Relaxed structures from a DFT study of the ligand transfer F* + AlH(CH3)2 → H* + AlF(CH3)2, which hands H to a top Hf atom (originally bonded to 5 F and 1 O) on amorphous HfO2 with 6.7 F per nm²

They can include metastable forms and reference structures, such as a clean host or a free molecule. Learned potentials proposed many of the starting structures, and made any amorphous part.

A molecule (1 Al, 2 C and 7 H atoms), relaxed in r2SCAN+rVV10:
10
pbc="F F F"
Al -0.665 -0.273 0.07
H -2.107 -0.92 0.25
C 0.75 -1.352 -0.724
H 0.478 -1.678 -1.733
H 1.709 -0.837 -0.792
H 0.909 -2.272 -0.152
C -0.335 1.553 0.665
H -1.244 2.139 0.809
H 0.189 1.54 1.628
H 0.316 2.1 -0.022

A slab (1 Al, 2 C, 8 F, 13 H, 28 Hf and 55 O atoms), relaxed in r2SCAN+rVV10 with the first 49 atoms held:
107
Lattice="11.0452 0 0 -0.3012 10.8186 0 0 0 30" pbc="T T F"
H 3.936 6.808 6
O 4.147 7.473 6.655
H 0.503 1.544 7.021
H 2.618 3.776 7.005
O 1.034 0.885 7.479
O 1.971 3.436 7.627
H 6.892 8.544 7.691
O 1.544 9.102 7.87
O 9.528 8.735 8.066
Hf 3.057 7.979 8.209
H 4.377 10.627 8.22
O 2.018 6.307 8.3
O 4.565 9.685 8.312
O 6.901 8.257 8.61
Hf -0.088 9.996 8.559
O 10.165 4.413 8.75
Hf 2.333 1.742 8.914
O 4.261 1.958 8.916
Hf 1.026 4.792 8.981
H 6.879 6.044 8.958
O 9.872 0.572 9.287
O 6.962 5.309 9.578
O 7.571 2.533 9.751
Hf 8.725 8.243 9.782
O 1.72 0.124 9.932
Hf 5.617 9.168 10.042
O 1.548 3.061 10.13
Hf 8.717 4.309 10.109
O 3.958 7.954 10.117
Hf 5.618 2.347 10.356
O 9.403 6.454 10.389
O 10.53 9.066 10.431
O 5.564 0.263 10.567
Hf 8.797 1.012 10.78
O 7.66 9.826 10.836
O 0.983 5.385 10.872
O 5.046 4.194 10.951
O 6.887 7.56 10.973
O 9.74 2.813 11.216
Hf 6.206 5.764 11.69
O 1.466 8.172 11.661
Hf 0.733 10.249 11.7
Hf -0.152 6.857 11.828
Hf 0.517 3.438 11.92
O 7.726 4.499 11.956
O 4.279 2.079 12.061
O 6.846 1.814 12.203
Hf 3.387 7.977 12.179
O 5.192 9.052 12.168
O 9.983 0.184 12.249
O 1.012 1.501 12.357
O 4.182 6.152 12.355
O 10.279 5.03 12.601
O 2.818 10.204 12.612
Hf 5.12 0.308 12.686
Hf 7.372 8.717 12.74
Hf 4.022 3.979 12.782
O 9.397 8.119 12.786
O 2.038 4.145 13.188
O 6.863 6.843 13.384
Hf 7.412 3.184 13.586
O 5.777 4.381 13.615
O 6.637 10.446 13.552
O 0.435 9.886 13.71
O 0.383 6.838 13.908
Hf 10.779 1.07 13.992
O -0.02 3.145 14.247
O 2.939 8.085 14.225
O 8.848 1.786 14.274
O 3.783 2.834 14.52
Hf 10.274 5.121 14.586
O 4.395 0.219 14.717
Hf 10.123 8.596 14.743
Hf 2.211 10.085 14.749
O 8.284 4.743 14.771
O 7.889 8.688 14.896
O 1.572 1.168 15.063
O 6.504 1.939 15.074
Hf 1.917 3.338 15.138
Hf 7.903 0.202 15.174
Hf 7.485 6.624 15.249
O 9.59 10.516 15.327
Hf 1.863 6.849 15.401
O 3.288 5.228 15.461
O 9.474 6.816 15.6
F 5.443 7.183 15.662
O 0.814 5.03 15.842
O 0.866 8.563 15.842
Hf 4.742 1.834 15.905
F 5.25 3.734 16.738
Hf 4.602 5.681 16.839
F 2.792 10.097 16.77
F 7.076 0.056 16.915
F 2.877 2.68 16.856
F 6.757 5.757 16.986
F 3.105 7.18 17.051
H 5.4 8.712 17.639
H 4.697 0.979 17.702
Al 3.634 10.404 18.332
C 4.971 9.006 18.602
F 4.17 5.392 18.657
H 4.532 8.127 19.085
H 1.978 0.971 19.197
H 5.802 9.344 19.226
C 2.591 0.164 19.607
H 1.616 10.162 19.872
H 3.026 0.531 20.54

A slab (1 Al, 2 C, 8 F, 13 H, 28 Hf and 55 O atoms), relaxed in r2SCAN+rVV10 with the first 49 atoms held:
107
Lattice="11.0452 0 0 -0.3012 10.8186 0 0 0 30" pbc="T T F"
H 3.936 6.808 6
O 4.147 7.473 6.655
H 0.503 1.544 7.021
H 2.618 3.776 7.005
O 1.034 0.885 7.479
O 1.971 3.436 7.627
H 6.892 8.544 7.691
O 1.544 9.102 7.87
O 9.528 8.735 8.066
Hf 3.057 7.979 8.209
H 4.377 10.627 8.22
O 2.018 6.307 8.3
O 4.565 9.685 8.312
O 6.901 8.257 8.61
Hf -0.088 9.996 8.559
O 10.165 4.413 8.75
Hf 2.333 1.742 8.914
O 4.261 1.958 8.916
Hf 1.026 4.792 8.981
H 6.879 6.044 8.958
O 9.872 0.572 9.287
O 6.962 5.309 9.578
O 7.571 2.533 9.751
Hf 8.725 8.243 9.782
O 1.72 0.124 9.932
Hf 5.617 9.168 10.042
O 1.548 3.061 10.13
Hf 8.717 4.309 10.109
O 3.958 7.954 10.117
Hf 5.618 2.347 10.356
O 9.403 6.454 10.389
O 10.53 9.066 10.431
O 5.564 0.263 10.567
Hf 8.797 1.012 10.78
O 7.66 9.826 10.836
O 0.983 5.385 10.872
O 5.046 4.194 10.951
O 6.887 7.56 10.973
O 9.74 2.813 11.216
Hf 6.206 5.764 11.69
O 1.466 8.172 11.661
Hf 0.733 10.249 11.7
Hf -0.152 6.857 11.828
Hf 0.517 3.438 11.92
O 7.726 4.499 11.956
O 4.279 2.079 12.061
O 6.846 1.814 12.203
Hf 3.387 7.977 12.179
O 5.192 9.052 12.168
O 9.983 0.184 12.249
O 1.012 1.501 12.357
O 4.182 6.152 12.357
O 10.279 5.029 12.601
O 2.818 10.204 12.613
Hf 5.121 0.308 12.686
Hf 7.372 8.717 12.74
Hf 4.021 3.979 12.782
O 9.397 8.12 12.786
O 2.037 4.146 13.188
O 6.865 6.843 13.384
Hf 7.412 3.184 13.586
O 5.777 4.381 13.614
O 6.637 10.446 13.552
O 0.435 9.886 13.71
O 0.382 6.838 13.908
Hf 10.78 1.07 13.992
O -0.02 3.145 14.247
O 2.938 8.085 14.225
O 8.848 1.786 14.274
O 3.782 2.834 14.519
Hf 10.272 5.122 14.586
O 4.395 0.219 14.718
Hf 10.123 8.596 14.743
Hf 2.211 10.085 14.749
O 8.282 4.742 14.773
O 7.888 8.688 14.896
O 1.573 1.167 15.063
O 6.504 1.939 15.072
Hf 1.917 3.339 15.138
Hf 7.903 0.202 15.174
Hf 7.483 6.623 15.25
O 9.59 10.515 15.326
Hf 1.862 6.849 15.4
O 3.286 5.227 15.464
O 9.473 6.816 15.6
F 5.439 7.175 15.652
O 0.813 5.03 15.842
O 0.865 8.563 15.842
Hf 4.743 1.836 15.904
F 5.252 3.736 16.737
Hf 4.598 5.68 16.842
F 2.795 10.089 16.77
F 7.083 0.065 16.919
F 2.879 2.68 16.856
F 6.754 5.765 16.992
F 3.104 7.18 17.051
H 5.407 8.7 17.599
H 4.7 0.975 17.698
Al 3.653 10.39 18.325
C 4.999 8.994 18.571
F 4.154 5.381 18.657
H 4.569 8.117 19.064
H 1.97 0.905 19.211
H 5.842 9.334 19.177
C 2.628 0.135 19.623
H 1.696 10.116 19.936
H 3.078 0.548 20.53

A slab (1 Al, 2 C, 8 F, 13 H, 28 Hf and 55 O atoms), relaxed in r2SCAN+rVV10 with the first 49 atoms held:
107
Lattice="11.0452 0 0 -0.3012 10.8186 0 0 0 30" pbc="T T F"
H 3.936 6.808 6
O 4.147 7.473 6.655
H 0.503 1.544 7.021
H 2.618 3.776 7.005
O 1.034 0.885 7.479
O 1.971 3.436 7.627
H 6.892 8.544 7.691
O 1.544 9.102 7.87
O 9.528 8.735 8.066
Hf 3.057 7.979 8.209
H 4.377 10.627 8.22
O 2.018 6.307 8.3
O 4.565 9.685 8.312
O 6.901 8.257 8.61
Hf -0.088 9.996 8.559
O 10.165 4.413 8.75
Hf 2.333 1.742 8.914
O 4.261 1.958 8.916
Hf 1.026 4.792 8.981
H 6.879 6.044 8.958
O 9.872 0.572 9.287
O 6.962 5.309 9.578
O 7.571 2.533 9.751
Hf 8.725 8.243 9.782
O 1.72 0.124 9.932
Hf 5.617 9.168 10.042
O 1.548 3.061 10.13
Hf 8.717 4.309 10.109
O 3.958 7.954 10.117
Hf 5.618 2.347 10.356
O 9.403 6.454 10.389
O 10.53 9.066 10.431
O 5.564 0.263 10.567
Hf 8.797 1.012 10.78
O 7.66 9.826 10.836
O 0.983 5.385 10.872
O 5.046 4.194 10.951
O 6.887 7.56 10.973
O 9.74 2.813 11.216
Hf 6.206 5.764 11.69
O 1.466 8.172 11.661
Hf 0.733 10.249 11.7
Hf -0.152 6.857 11.828
Hf 0.517 3.438 11.92
O 7.726 4.499 11.956
O 4.279 2.079 12.061
O 6.846 1.814 12.203
Hf 3.387 7.977 12.179
O 5.192 9.052 12.168
O 9.973 0.186 12.25
O 1 1.505 12.341
O 4.191 6.149 12.363
O 10.287 5.046 12.606
O 2.796 10.202 12.585
Hf 5.135 0.303 12.658
Hf 7.386 8.707 12.738
Hf 4.019 3.965 12.799
O 9.408 8.128 12.805
O 2.037 4.137 13.176
O 6.871 6.833 13.387
O 6.69 10.45 13.512
Hf 7.37 3.177 13.615
O 5.765 4.367 13.656
O 0.438 9.901 13.719
O 0.389 6.865 13.927
Hf 10.773 1.079 13.978
O -0.043 3.158 14.236
O 2.965 8.099 14.231
O 8.817 1.787 14.281
O 3.772 2.785 14.524
O 4.462 0.135 14.596
Hf 10.278 5.137 14.589
O 8.289 4.736 14.763
Hf 10.14 8.612 14.753
Hf 2.228 10.113 14.767
O 7.882 8.685 14.909
O 1.551 1.206 15.011
Hf 7.887 0.228 15.148
Hf 1.906 3.345 15.121
O 6.455 1.797 15.188
Hf 7.489 6.62 15.251
O 9.581 10.529 15.311
O 3.287 5.218 15.393
Hf 1.893 6.861 15.401
O 9.481 6.827 15.613
F 5.453 7.141 15.683
O 0.821 5.041 15.839
Hf 4.558 1.661 15.95
O 0.944 8.626 15.857
F 3.265 0.025 16.631
F 5.194 3.642 16.676
Hf 4.616 5.579 16.797
F 2.833 2.698 16.871
F 6.765 5.674 16.958
F 3.127 7.108 17.055
F 7.196 10.772 17.149
H 4.886 8.866 17.471
H 5.331 1.187 17.768
Al 6.306 0.058 18.541
C 5.241 9.083 18.482
F 4.203 5.319 18.624
H 6.004 8.339 18.744
H 4.394 8.923 19.152
H 7.667 1.875 19.72
C 7.209 0.929 20.021
H 8 0.302 20.441
H 6.52 1.159 20.838

A slab (7 F, 7 H, 28 Hf and 55 O atoms), relaxed in r2SCAN+rVV10 with the first 49 atoms held:
97
Lattice="11.0452 0 0 -0.3012 10.8186 0 0 0 30" pbc="T T F"
H 3.936 6.808 6
O 4.147 7.473 6.655
H 0.503 1.544 7.021
H 2.618 3.776 7.005
O 1.034 0.885 7.479
O 1.971 3.436 7.627
H 6.892 8.544 7.691
O 1.544 9.102 7.87
O 9.528 8.735 8.066
Hf 3.057 7.979 8.209
H 4.377 10.627 8.22
O 2.018 6.307 8.3
O 4.565 9.685 8.312
O 6.901 8.257 8.61
Hf -0.088 9.996 8.559
O 10.165 4.413 8.75
Hf 2.333 1.742 8.914
O 4.261 1.958 8.916
Hf 1.026 4.792 8.981
H 6.879 6.044 8.958
O 9.872 0.572 9.287
O 6.962 5.309 9.578
O 7.571 2.533 9.751
Hf 8.725 8.243 9.782
O 1.72 0.124 9.932
Hf 5.617 9.168 10.042
O 1.548 3.061 10.13
Hf 8.717 4.309 10.109
O 3.958 7.954 10.117
Hf 5.618 2.347 10.356
O 9.403 6.454 10.389
O 10.53 9.066 10.431
O 5.564 0.263 10.567
Hf 8.797 1.012 10.78
O 7.66 9.826 10.836
O 0.983 5.385 10.872
O 5.046 4.194 10.951
O 6.887 7.56 10.973
O 9.74 2.813 11.216
Hf 6.206 5.764 11.69
O 1.466 8.172 11.661
Hf 0.733 10.249 11.7
Hf -0.152 6.857 11.828
Hf 0.517 3.438 11.92
O 7.726 4.499 11.956
O 4.279 2.079 12.061
O 6.846 1.814 12.203
Hf 3.387 7.977 12.179
O 5.192 9.052 12.168
O 9.94 0.184 12.271
O 0.972 1.494 12.353
O 4.182 6.145 12.36
O 10.3 5.041 12.612
O 2.768 10.194 12.584
Hf 5.159 0.323 12.651
Hf 7.389 8.706 12.744
Hf 4.038 3.961 12.818
O 9.405 8.116 12.822
O 2.051 4.084 13.184
O 6.855 6.84 13.392
O 6.702 10.459 13.518
Hf 7.391 3.179 13.609
O 5.778 4.399 13.663
O 0.41 9.892 13.732
O 0.405 6.853 13.934
Hf 10.732 1.06 14
O 2.976 8.085 14.232
O 8.798 1.777 14.341
O -0.043 3.141 14.254
O 3.801 2.721 14.54
O 4.446 0.109 14.553
Hf 10.306 5.13 14.597
O 8.32 4.737 14.742
Hf 10.125 8.614 14.774
Hf 2.225 10.104 14.757
O 7.866 8.671 14.92
O 1.535 1.172 15.027
O 6.406 1.91 14.983
Hf 1.919 3.293 15.127
Hf 7.786 0.229 15.188
Hf 7.498 6.601 15.243
O 3.319 5.158 15.343
Hf 1.914 6.851 15.406
O 9.514 10.516 15.361
O 9.489 6.82 15.624
O 0.86 5.02 15.842
F 5.524 7.169 15.824
Hf 4.633 1.598 15.916
O 0.961 8.608 15.865
F 3.353 0.013 16.642
F 6.432 0.168 16.727
Hf 4.662 5.472 16.716
F 5.213 3.501 16.816
F 2.869 2.628 16.861
F 6.791 5.509 16.881
F 3.212 7.04 17.024
H 4.149 5.274 18.453

A molecule (1 Al, 2 C and 7 H atoms), relaxed in r2SCAN+rVV10:
10
pbc="F F F"
Al -0.684 -0.244 0.008
H -2.159 -0.837 0.072
C 0.74 -1.357 -0.722
H 0.46 -1.79 -1.686
H 1.686 -0.828 -0.855
H 0.935 -2.208 -0.061
C -0.317 1.542 0.695
H -1.214 2.136 0.878
H 0.221 1.474 1.647
H 0.334 2.111 0.025
